Relaxed surfaces of RbPaO3 (Pm-3m)

Miller indices refer to the conventional cell with roughly a = 4.4 Å. A slab's termination, or an adsorbate's site, needn't be the most stable one. Unless it was free, the lattice is the bulk crystal's, which may come from another functional.

A (100) slab (24 O, 8 Pa and 8 Rb atoms), relaxed in r2SCAN:
40
Lattice="4.3817 0 0 0 8.7634 0 0 0 33.4268" pbc="T T F"
Rb 0 8.362 7.857
O 2.191 6.748 8.161
O 0 2.166 9.885
O 2.191 0.181 10.033
Pa 2.191 6.551 10.101
Pa 2.191 2.222 10.186
O 0 6.682 10.205
O 2.191 4.256 10.263
O 2.191 2.151 12.335
Rb 0 4.427 12.327
O 2.191 6.612 12.33
Rb 0 8.746 12.31
O 2.191 0.015 14.537
O 0 2.2 14.524
Pa 2.191 2.195 14.538
O 2.191 4.38 14.506
O 0 6.58 14.514
Pa 2.191 6.583 14.506
Rb 0 0.007 16.716
O 2.191 2.197 16.728
Rb 0 4.389 16.71
O 2.191 6.579 16.699
O 0 2.198 18.912
Pa 2.191 2.201 18.92
O 2.191 4.396 18.889
O 0 6.582 18.903
Pa 2.191 6.577 18.888
O 2.191 8.762 18.92
Rb 0 0.045 21.1
O 2.191 2.231 21.097
Rb 0 4.364 21.116
O 2.191 6.532 21.091
O 0 2.301 23.222
Pa 2.191 6.603 23.24
O 2.191 8.638 23.164
Pa 2.191 2.17 23.326
O 2.191 4.562 23.394
O 0 6.548 23.542
O 2.191 2.366 25.265
Rb 0 3.98 25.57

A (100) slab (12 O, 4 Pa and 4 Rb atoms), relaxed in r2SCAN with the first 10 atoms held:
20
Lattice="4.3817 0 0 0 4.3817 0 0 0 31.2359" pbc="T T F"
Rb 0 0 12.332
O 2.191 2.191 12.332
O 2.191 0 14.523
O 0 2.191 14.523
Pa 2.191 2.191 14.523
Rb 0 0 16.713
O 2.191 2.191 16.713
O 2.191 0 18.904
O 0 2.191 18.904
Pa 2.191 2.191 18.904
Rb 0 0 7.879
O 2.191 2.191 8.058
O 2.191 0 10.146
O 0 2.191 10.146
Pa 2.191 2.191 10.06
Rb 0 0 21.098
O 2.191 2.191 21.188
O 2.191 0 23.328
O 0 2.191 23.328
Pa 2.191 2.191 23.271

A (110) slab (30 O, 10 Pa and 10 Rb atoms), relaxed in r2SCAN:
50
Lattice="6.1967 0 0 0 8.7634 0 0 0 31.3916" pbc="T T F"
O 1.495 2.191 8.333
O 4.702 6.573 8.333
Rb 0 0 9.346
Rb 0 4.382 9.346
O 3.098 0 9.49
Pa 2.987 2.191 9.536
O 3.098 4.382 9.49
Pa 3.21 6.573 9.536
O 4.683 2.191 10.89
O 1.514 6.573 10.89
O 1.599 2.191 11.218
O 4.598 6.573 11.218
O 0 0 12.588
Rb 3.098 0 12.606
Pa 6.171 2.191 12.594
O 0 4.382 12.588
Rb 3.098 4.382 12.606
Pa 0.025 6.573 12.594
O 4.602 2.191 14.108
O 1.595 6.573 14.108
O 1.499 2.191 14.186
O 4.697 6.573 14.186
Rb 0 0 15.696
O 3.098 0 15.696
Pa 3.063 2.191 15.696
Rb 0 4.382 15.696
O 3.098 4.382 15.696
Pa 3.133 6.573 15.696
O 1.499 2.191 17.206
O 4.697 6.573 17.206
O 4.602 2.191 17.283
O 1.595 6.573 17.283
O 0 0 18.804
Rb 3.098 0 18.786
Pa 6.171 2.191 18.798
O 0 4.382 18.804
Rb 3.098 4.382 18.786
Pa 0.025 6.573 18.798
O 1.599 2.191 20.174
O 4.598 6.573 20.174
O 4.683 2.191 20.502
O 1.514 6.573 20.502
O 3.098 0 21.902
Pa 2.987 2.191 21.855
O 3.098 4.382 21.902
Pa 3.21 6.573 21.855
Rb 0 0 22.046
Rb 0 4.382 22.046
O 1.495 2.191 23.059
O 4.702 6.573 23.059

A (310) slab (48 O, 16 Pa and 16 Rb atoms), relaxed in r2SCAN:
80
Lattice="8.7634 0 0 0 13.8561 0 0 0 26.9849" pbc="T T F"
O 2.191 4.504 7.962
O 2.191 11.571 8.264
O 4.568 2.798 8.488
O 8.577 2.798 8.488
Pa 2.191 2.744 8.621
Pa 6.573 2.67 8.696
Rb 0.158 9.536 8.657
Rb 4.223 9.536 8.657
O 2.191 0.845 9.22
O 6.573 0.714 9.312
O 6.573 7.54 9.49
O 2.191 7.815 9.55
Rb 0.155 5.736 9.814
Rb 4.227 5.736 9.814
Pa 2.191 12.438 9.987
O 4.511 12.446 10.033
O 8.634 12.446 10.033
Pa 6.573 12.469 10.121
O 6.573 10.399 10.363
O 6.573 3.53 10.557
O 2.191 3.384 10.675
O 2.191 10.485 10.91
Pa 6.573 8.286 11.336
Rb 0.03 1.361 11.44
Rb 4.352 1.361 11.44
O 4.392 8.325 11.426
O 8.753 8.325 11.426
Pa 2.191 8.339 11.477
O 2.191 13.262 12.004
O 2.191 6.116 12.077
O 6.573 13.144 12.143
O 6.573 6.151 12.221
Pa 2.191 4.141 12.754
O 4.392 4.108 12.78
O 8.753 4.108 12.78
Pa 6.573 4.17 12.812
Rb 0.027 11.061 12.835
Rb 4.355 11.061 12.835
O 6.573 2.083 13.428
O 6.573 9.112 13.365
O 2.191 2.074 13.556
O 2.191 8.901 13.62
Rb 4.408 6.952 14.15
Rb 8.737 6.952 14.15
O 0.01 0.049 14.205
O 4.371 0.049 14.205
Pa 6.573 0.016 14.231
Pa 2.191 13.843 14.173
O 2.191 4.869 14.842
O 2.191 11.862 14.764
O 6.573 11.897 14.908
O 6.573 4.751 14.981
Rb 4.411 2.795 15.545
Rb 8.734 2.795 15.545
Pa 6.573 9.674 15.507
O 0.01 9.688 15.559
Pa 2.191 9.727 15.649
O 4.371 9.688 15.559
O 6.573 7.528 16.074
O 6.573 0.773 16.31
O 2.191 0.627 16.427
O 2.191 7.614 16.622
Pa 2.191 5.544 16.864
O 0.129 5.566 16.952
O 4.252 5.566 16.952
Pa 6.573 5.575 16.998
Rb 4.536 12.277 17.171
Rb 8.609 12.277 17.171
O 6.573 10.198 17.435
O 2.191 10.473 17.495
O 2.191 3.442 17.673
O 6.573 3.312 17.765
Pa 2.191 1.487 18.289
Rb 4.54 8.477 18.328
Rb 8.605 8.477 18.328
Pa 6.573 1.413 18.364
O 0.187 1.359 18.497
O 4.195 1.359 18.497
O 6.573 6.442 18.721
O 6.573 13.509 19.023

A (210) slab (36 O, 12 Pa and 12 Rb atoms), relaxed in r2SCAN:
60
Lattice="8.7634 0 0 0 9.7978 0 0 0 27.6573" pbc="T T F"
O 2.147 4.637 8.027
Rb 8.745 9.363 8.034
O 8.583 2.801 8.553
O 4.546 2.998 8.77
Pa 2.18 2.99 8.934
Pa 6.569 2.864 8.957
O 2.072 7.98 9.144
O 6.699 7.783 9.171
Rb 4.234 6.183 9.444
O 6.604 1.022 9.758
O 2.128 1.17 9.76
Rb 0.124 5.99 9.82
O 6.671 3.96 10.687
O 2.135 3.891 10.876
Pa 2.2 8.849 10.896
Pa 6.563 8.76 10.89
O 8.758 8.909 10.937
O 4.386 8.787 10.951
Rb 0.016 1.932 11.917
Rb 4.371 1.933 11.89
O 2.168 6.819 11.928
O 6.61 6.794 11.999
O 6.563 0.032 12.823
O 2.207 0.095 12.809
O 4.397 4.849 12.822
O 0.002 4.857 12.848
Pa 6.582 4.889 12.839
Pa 2.198 4.917 12.852
O 6.58 2.927 13.758
Rb 0.005 7.848 13.833
Rb 4.386 7.829 13.825
O 2.198 2.952 13.899
O 0.015 1.029 14.835
Pa 2.2 0.989 14.818
O 4.383 1.021 14.809
Pa 6.58 0.962 14.805
O 2.182 5.846 14.834
O 6.589 5.783 14.849
Rb 4.397 3.947 15.74
O 2.229 8.882 15.659
O 6.55 8.858 15.729
Rb 8.753 3.946 15.767
O 4.376 6.767 16.72
O 0.004 6.89 16.706
O 6.517 1.988 16.781
Pa 6.582 6.828 16.762
Pa 2.181 6.916 16.767
O 2.289 1.919 16.97
Rb 4.505 9.687 17.837
O 6.51 4.709 17.898
O 2.223 4.857 17.9
Rb 8.616 9.494 18.214
O 6.453 7.696 18.513
O 2.317 7.893 18.486
Pa 6.562 2.889 18.724
Pa 2.187 3.015 18.701
O 0.164 2.88 18.887
O 4.202 3.078 19.104
O 6.529 1.242 19.63
Rb 4.363 6.313 19.623

A (100) slab (48 O, 16 Pa and 16 Rb atoms), relaxed in r2SCAN:
80
Lattice="6.1967 0 0 0 12.3933 0 0 0 33.4268" pbc="T T F"
Rb 0 0.151 7.93
Rb 3.098 2.947 7.93
O 3.098 0.146 8.127
O 0 2.952 8.127
Pa 0 3.118 10.079
O 1.666 4.738 10.053
O 4.531 4.738 10.053
O 1.432 10.754 10.053
O 4.764 10.754 10.053
Pa 3.098 12.374 10.079
O 1.549 1.549 10.203
O 4.647 1.549 10.203
Pa 3.098 6.226 10.218
O 1.549 7.746 10.171
O 4.647 7.746 10.171
Pa 0 9.266 10.218
Rb 0 0.027 12.281
Rb 3.098 3.071 12.281
O 0 3.198 12.311
Rb 0 6.181 12.344
Rb 3.098 9.31 12.344
O 3.098 12.294 12.311
O 3.098 6.223 12.352
O 0 9.269 12.352
O 1.549 1.549 14.465
O 4.647 1.549 14.465
Pa 0 3.103 14.482
O 1.555 4.662 14.535
O 4.642 4.662 14.535
O 1.543 10.829 14.535
O 4.653 10.829 14.535
Pa 3.098 12.388 14.482
Pa 3.098 6.198 14.564
O 1.549 7.746 14.551
O 4.647 7.746 14.551
Pa 0 9.294 14.564
Rb 0 0.002 16.687
O 3.098 0.013 16.673
O 0 3.085 16.673
Rb 3.098 3.097 16.687
Rb 0 6.198 16.74
Rb 3.098 9.293 16.74
O 3.098 6.21 16.753
O 0 9.282 16.753
Pa 3.098 0.001 18.863
O 1.549 1.549 18.876
O 4.647 1.549 18.876
Pa 0 3.097 18.863
O 1.543 4.633 18.892
O 4.653 4.633 18.892
Pa 3.098 6.192 18.945
Pa 0 9.3 18.945
O 1.555 10.859 18.892
O 4.642 10.859 18.892
O 1.549 7.746 18.962
O 4.647 7.746 18.962
O 3.098 0.026 21.074
O 0 3.072 21.074
Rb 3.098 3.114 21.083
O 3.098 6.097 21.116
Rb 0 6.224 21.146
Rb 3.098 9.268 21.146
O 0 9.394 21.116
Rb 0 12.378 21.083
Pa 3.098 0.029 23.209
Pa 0 3.069 23.209
O 1.549 7.746 23.224
O 4.647 7.746 23.224
O 1.549 1.549 23.255
O 4.647 1.549 23.255
Pa 3.098 6.177 23.348
Pa 0 9.314 23.348
O 1.432 4.557 23.374
O 4.764 4.557 23.374
O 1.666 10.935 23.374
O 4.531 10.935 23.374
O 3.098 6.343 25.3
O 0 9.149 25.3
Rb 0 6.348 25.497
Rb 3.098 9.144 25.497
